Relaxed surfaces of Ca11MgSi12AsAl3Ga8N36 (P1)

Miller indices refer to the conventional cell with roughly a = 11.2 Å, b = 11.2 Å, c = 10.2 Å, alpha = 117.4°, beta = 62.5°, gamma = 128.0°. A slab's termination, or an adsorbate's site, needn't be the most stable one. Unless it was free, the lattice is the bulk crystal's, which may come from another functional.

A (010) slab (6 Al, 2 As, 22 Ca, 16 Ga, 2 Mg, 72 N and 24 Si atoms), relaxed in r2SCAN with the first 52 atoms held:
144
Lattice="10.1567 0 0 -4.9966 9.9435 0 0 0 30.8019" pbc="T T F"
N -0.629 1.867 11.895
N 4.445 1.821 11.962
N 6.974 1.813 13.22
N 1.916 1.871 13.259
N -2.969 7.626 13.329
Si 0.168 1.531 13.442
N 2.041 7.576 13.366
Ga 5.304 8.04 13.444
Si 5.255 1.514 13.5
Ga 0.164 8.017 13.474
Ca 5.154 4.857 13.641
Ca 0.069 4.783 13.806
N 7.6 4.88 13.944
N 5.063 9.86 13.961
N 2.573 4.827 14.105
N 0.017 9.866 14.193
Ca 2.557 9.7 14.314
Ca -2.49 9.735 14.396
Al 2.753 3.024 14.535
Ga 7.818 3.046 14.461
Si -2.357 6.507 14.491
Si 2.713 6.49 14.531
N -0.468 2.635 14.607
N 4.647 2.747 14.582
N -0.656 6.84 14.787
N 4.422 6.899 14.755
N -3.168 6.829 16.015
N 1.887 6.819 16.043
N 7.084 2.696 16.22
Si 5.276 6.563 16.246
N 2.147 2.598 16.258
Si 0.171 6.541 16.318
Ga 0.217 2.977 16.367
As 5.212 3.056 16.392
Ca 4.977 9.704 16.377
Mg 0.18 9.645 16.486
N 5.1 4.91 16.732
N -2.926 9.753 16.702
N 2.378 9.812 16.736
N -0.029 4.887 16.872
Ca 7.668 4.83 17.144
Ca 2.532 4.784 17.153
Ga -2.335 8.06 17.306
Si 2.593 1.3 17.375
Si 7.657 1.466 17.356
N 4.595 7.587 17.437
N -0.394 7.764 17.422
Ga 2.704 7.985 17.365
N -0.764 1.775 17.588
N 4.203 0.955 17.824
N 6.84 1.716 18.87
N 1.768 1.797 18.882
N 1.978 1.69 7.647
N 6.962 1.904 7.556
N -3.05 7.482 7.617
As 0.331 7.987 7.605
Ca 5.614 4.743 7.7
N 2.062 7.683 7.789
Si 5.47 1.545 8.143
Ga 5.439 7.99 8.135
Si 0.458 1.424 8.176
Ca -2.243 9.608 8.348
N -2.334 4.84 8.49
Mg -0.043 4.755 8.477
N 2.08 4.866 8.455
Ca 2.691 9.776 8.543
N 5.053 9.795 8.454
N 0.109 9.869 8.463
N 4.595 2.825 8.827
Ga 7.868 2.986 8.812
Ga 2.659 3.092 8.754
Si 2.614 6.423 8.84
Si -2.321 6.5 8.806
N -0.39 2.673 8.939
N 4.416 6.61 9.001
N -0.553 6.873 9.026
N 1.912 6.837 10.419
N -3.169 6.867 10.355
N 2.063 2.681 10.62
N 7.148 2.668 10.584
Si 5.27 6.444 10.596
Si 0.216 6.517 10.639
Al 0.246 3.052 10.712
Ga 5.27 3.074 10.681
Ca 0.101 9.73 10.84
Ca 5.202 9.762 10.895
N -0.019 4.863 11.102
N 2.575 9.858 11.101
N -2.491 9.824 11.151
N 5.068 4.875 11.254
Ca 2.576 4.805 11.525
Ca 7.693 4.816 11.456
Al -2.34 8.03 11.621
Ga 2.766 8.027 11.64
Si 2.704 1.512 11.698
Si 7.787 1.519 11.681
N -0.515 7.633 11.719
N 4.639 7.624 11.678
Si 0.076 1.417 19.145
N 2.032 7.506 19.082
N -2.963 7.562 19.062
Si 5.144 1.213 19.227
Al 0.218 7.954 19.239
Ga 5.305 7.96 19.18
Ca 5.091 4.643 19.399
Ca 0.02 4.66 19.389
N 2.519 4.735 19.626
N 7.538 4.778 19.579
N 5.054 9.764 19.764
Ca -2.388 9.724 19.911
N 0.174 9.633 20.049
Ca 2.608 9.643 20.027
Al 2.662 2.942 20.092
Ga 7.735 2.94 20.107
N 4.458 2.474 20.189
N -0.568 2.562 20.24
Si -2.343 6.386 20.157
Si 2.725 6.361 20.167
N -0.629 6.712 20.382
N 4.432 6.731 20.402
N -3.161 6.68 21.728
N 1.928 6.66 21.755
N 7.067 2.479 21.922
N 2.017 2.583 21.854
Ga 0.122 2.931 22.031
Ga 5.178 2.88 21.989
Si 0.163 6.369 21.977
Si 5.236 6.37 21.972
N 5.044 4.722 22.299
N -0.121 4.754 22.38
Ca 5.296 9.588 22.398
N -2.545 9.734 22.381
N 2.606 9.645 22.496
Ca 0.25 9.678 22.502
Si 2.893 1.384 22.645
Si 8.012 1.316 22.694
Ga -2.091 7.942 22.668
Al 2.949 7.88 22.69
Ca 2.701 4.616 22.898
Ca 7.663 4.616 22.867
N 4.603 7.446 23.122
N -0.385 7.53 23.111
N -0.654 1.695 23.242
N 4.344 1.774 23.291

A (100) slab (6 Al, 2 As, 22 Ca, 16 Ga, 2 Mg, 72 N and 24 Si atoms), relaxed in r2SCAN with the first 55 atoms held:
144
Lattice="10.1567 0 0 -5.0006 9.9195 0 0 0 30.9115" pbc="T T F"
N 1.973 5.412 11.836
N 7.226 1.395 11.911
N 7.072 5.408 11.907
N 2.374 1.397 11.979
N 4.688 4.645 13.255
N -0.354 4.725 13.338
N 9.359 1.023 13.47
Si 7.749 1.585 13.535
Ga 2.818 4.982 13.532
N 5.311 8.42 13.514
N 0.022 8.713 13.474
Al -2.248 4.907 13.552
Ca -2.435 8.319 13.604
Ca 2.755 8.484 13.593
Si 2.656 1.687 13.667
N 4.392 1.647 14.052
N 7.303 3.211 14.073
N 2.083 3.294 14.137
Si -4.852 9.894 14.425
Si 5.232 0.144 14.531
As 0.211 3.332 14.534
Ga 5.373 3.313 14.454
N 1.839 0.518 14.661
N 6.924 0.549 14.737
Ca 5.225 6.437 14.684
Ca 0.154 6.617 14.663
N 2.599 6.369 14.839
N -2.427 6.204 14.876
N 4.638 9.72 16.036
N -0.415 9.699 16.08
Ga 2.713 0.064 16.343
Al 7.817 0.073 16.346
N 0.1 3.994 16.299
Ca 2.668 3.6 16.442
Ca 7.688 3.569 16.407
N 5.127 3.863 16.352
Si -2.288 6.694 16.521
Si 2.799 6.737 16.516
N -2.959 8.252 16.853
N 2.187 8.31 16.877
N -0.578 6.713 16.987
N 4.501 6.656 16.953
Ga 0.304 8.424 17.291
Ga 5.32 8.387 17.287
Ca 5.161 1.645 17.411
Ca 0.08 1.711 17.366
Si 5.327 5.188 17.484
Si 0.276 5.262 17.466
N 1.988 5.596 17.576
N 7.043 5.567 17.582
N 7.656 1.404 17.657
N 2.528 1.482 17.655
N -0.406 4.767 18.958
N 4.762 4.872 19.101
N 0.062 8.917 19.117
N 4.711 4.71 7.496
N -0.39 4.704 7.674
Ca -2.463 8.327 7.715
Ca 2.67 8.336 7.666
N -0.013 8.618 7.763
N 5.072 8.598 7.913
Al -2.082 4.771 8.131
Ga 2.995 4.796 8.063
Si 2.82 1.667 8.446
Si 7.891 1.662 8.426
N 7.207 3.17 8.428
N -0.619 1.533 8.458
N 4.469 1.554 8.47
N 2.103 3.154 8.457
Ga 5.291 3.351 8.645
Ga 0.196 3.308 8.734
Ca 5.199 6.51 8.845
Ca 0.141 6.585 8.823
Si 0.222 9.883 8.822
N 7.002 0.342 8.948
Si -4.86 9.907 8.923
N 1.917 0.365 8.988
N -2.551 6.242 9.117
N 2.54 6.327 9.104
N -0.373 9.599 10.45
N 5.088 3.775 10.583
N 4.791 9.724 10.613
Ca 2.555 3.446 10.818
N 0.038 3.554 10.776
Si -2.294 6.572 10.81
Si 2.806 6.616 10.807
Ga -2.26 9.791 10.757
Ga 2.845 9.878 10.792
Ca 7.655 3.391 10.866
N -0.565 6.482 11.202
N 4.527 6.576 11.207
N -2.944 8.104 11.26
N 2.193 8.148 11.295
Ga 0.292 8.249 11.626
Mg 0.176 1.537 11.707
Ca 4.98 1.638 11.668
Si 0.248 5.005 11.719
Si 5.318 5.069 11.689
Al 5.379 8.235 11.66
Ca -2.436 8.59 19.191
Ca 2.699 8.567 19.226
N 5.169 8.751 19.216
Si 2.762 1.8 19.35
Ga -2.308 5.013 19.256
Ga 2.832 5.093 19.288
Si 7.83 1.761 19.352
N -0.586 1.692 19.733
N 4.502 1.787 19.738
N 7.171 3.305 19.792
N 2.157 3.359 19.794
Ca 0.043 6.771 20.008
Mg 5.34 6.792 20.064
Si 5.316 0.301 20.246
Ga 0.273 3.397 20.154
Al 5.339 3.428 20.176
Si 0.251 0.227 20.264
N 1.951 0.621 20.347
N 7.046 0.597 20.399
N -2.571 6.517 20.406
N 2.443 6.553 20.4
N -0.344 9.835 21.831
N 4.765 9.76 21.851
N 5.068 3.804 22.032
N -0.005 3.837 22.088
Si -2.339 6.772 22.112
Si 2.802 6.793 22.059
Ga 2.724 0.226 22.184
Al 7.858 0.198 22.157
Ca 2.654 3.453 22.213
Ca 7.766 3.462 22.196
N 4.616 6.731 22.183
N -3 8.335 22.407
Si 5.521 5.319 22.54
N -0.558 6.717 22.464
N 2.269 8.364 22.509
Si 0.458 5.339 22.643
Ga 0.449 8.339 22.571
N 2.034 5.599 23.028
As 5.427 8.435 22.998
N 7.056 5.571 23.054
N 7.622 1.551 23.313
N 2.472 1.577 23.406
Ca 5.227 1.691 23.434
Ca 0.067 1.68 23.517

A (1-10) slab (6 Al, 2 As, 22 Ca, 16 Ga, 2 Mg, 72 N and 24 Si atoms), relaxed in r2SCAN with the first 64 atoms held:
144
Lattice="9.7854 0 0 0.0041 10.1567 0 0 0 31.1103" pbc="T T F"
Ga 8.185 2.818 11.739
Ca 1.66 7.721 11.73
Si 4.999 7.867 11.747
Si 4.971 2.797 11.782
N 1.531 5.31 11.774
Ca 1.567 2.754 11.869
N 5.393 4.498 11.925
N 1.349 0.022 12.01
N 5.396 9.576 11.991
N 4.514 2.186 13.329
N 4.523 7.196 13.267
N 8.497 2.226 13.51
Si 1.601 5.304 13.506
Mg 8.257 5.333 13.522
N 8.558 7.531 13.544
Ga 4.817 0.302 13.632
Ga 4.834 5.318 13.597
Ca 8.194 10.13 13.628
Si 1.608 0.231 13.706
N 0.254 4.358 13.95
N 3.09 4.637 14.144
N 1.54 6.994 14.094
N 3.141 9.74 14.148
N 1.589 1.923 14.159
Si 0.034 2.748 14.472
Al 3.226 2.815 14.534
Ga 3.229 7.868 14.524
Ca 6.484 2.663 14.635
Ca 6.397 7.71 14.644
Si 0.101 7.812 14.626
N 6.373 5.17 14.848
N 0.456 9.548 14.78
N 6.166 0.06 14.958
N 9.49 2.302 16.153
N 3.714 2.654 16.337
N 9.507 7.239 16.257
Ca 3.381 0.159 16.426
Ga 9.771 0.373 16.428
N 3.677 7.682 16.404
Ca 3.311 5.235 16.462
As 0.049 5.367 16.485
Si 6.514 0.325 16.618
Si 6.558 5.412 16.574
N 6.524 2.072 17.004
N 6.463 7.131 16.973
N 8.077 9.845 17.001
N 8.108 4.803 17.111
Al 8.204 2.909 17.375
Ga 8.151 7.975 17.43
Si 5.005 2.864 17.475
Si 4.989 7.95 17.511
Ca 1.563 2.687 17.61
N 5.373 4.603 17.601
Ca 1.58 7.823 17.654
N 5.339 9.685 17.675
N 1.369 0.126 17.839
N 1.261 5.255 17.928
N 4.614 2.21 19.026
N 4.619 7.35 19.084
N 8.721 2.729 19.155
Ca 8.438 0.225 19.264
Al 4.929 0.382 19.339
Ga 4.892 5.456 19.345
N 8.61 7.756 19.28
Ca 8.193 0.083 7.641
As 4.874 0.363 7.642
N 4.608 2.092 7.64
Ca 8.208 5.183 7.649
N 4.669 7.28 7.64
N 8.466 2.567 7.816
N 8.512 7.66 7.786
Ga 4.788 5.57 8.115
Si 1.676 0.353 8.414
N 1.525 1.998 8.427
N 3.134 4.661 8.405
N 3.173 9.78 8.397
Si 1.672 5.437 8.451
N 1.6 7.094 8.473
Al 3.336 7.91 8.69
Ga 3.286 2.776 8.757
Si 0.002 7.849 8.844
Ca 6.452 2.621 8.931
Si 9.754 2.784 8.851
Ca 6.492 7.793 8.907
N 0.338 4.572 9.006
N 0.383 9.621 8.993
N 6.163 0.054 9.191
N 6.288 5.043 9.2
N 9.528 2.239 10.499
N 9.514 7.235 10.459
N 3.752 7.778 10.56
N 3.658 2.634 10.676
Ca 3.548 5.219 10.75
Al 9.748 5.411 10.749
Ca 3.489 0.14 10.783
Ga 9.701 0.343 10.773
Si 6.514 0.269 10.888
Si 6.587 5.317 10.905
N 6.445 1.98 11.291
N 6.463 7.03 11.278
N 8.047 9.759 11.302
N 8.133 4.765 11.469
Ga 8.18 7.866 11.64
Ca 8.424 5.315 19.393
Si 1.698 0.33 19.543
Si 1.66 5.425 19.609
N 1.605 2.051 19.902
N 3.213 4.756 19.928
N 1.606 7.146 19.958
Ca 6.581 2.75 20.146
N 3.278 9.934 20.074
Ca 6.536 7.844 20.227
Ga 3.294 2.866 20.277
Ga 3.283 8.023 20.349
Si 0.164 2.905 20.393
Si 0.135 7.983 20.432
N 6.389 0.26 20.476
N 0.498 9.678 20.508
N 0.518 4.604 20.614
N 6.358 5.287 20.572
N 9.529 2.24 21.955
N 9.516 7.368 22.023
Si 6.552 0.364 22.197
N 3.637 2.483 22.2
N 3.609 7.572 22.232
Ga 0.088 0.318 22.307
Mg 3.3 0.337 22.279
Ca 3.213 5.254 22.331
Si 6.512 5.441 22.299
Ga 0.074 5.434 22.451
N 6.483 2.089 22.638
N 6.459 7.207 22.705
N 8.052 9.856 22.728
Si 5.09 3.031 22.797
Ga 8.096 3.048 22.782
N 8.053 4.856 22.777
Al 8.071 8.092 22.801
Si 5.044 8.161 22.789
N 5.193 9.784 22.954
N 5.289 4.612 23.154
N 1.592 0.132 23.387
Ca 1.578 2.656 23.576
N 1.429 5.121 23.642
Ca 1.627 7.91 23.553
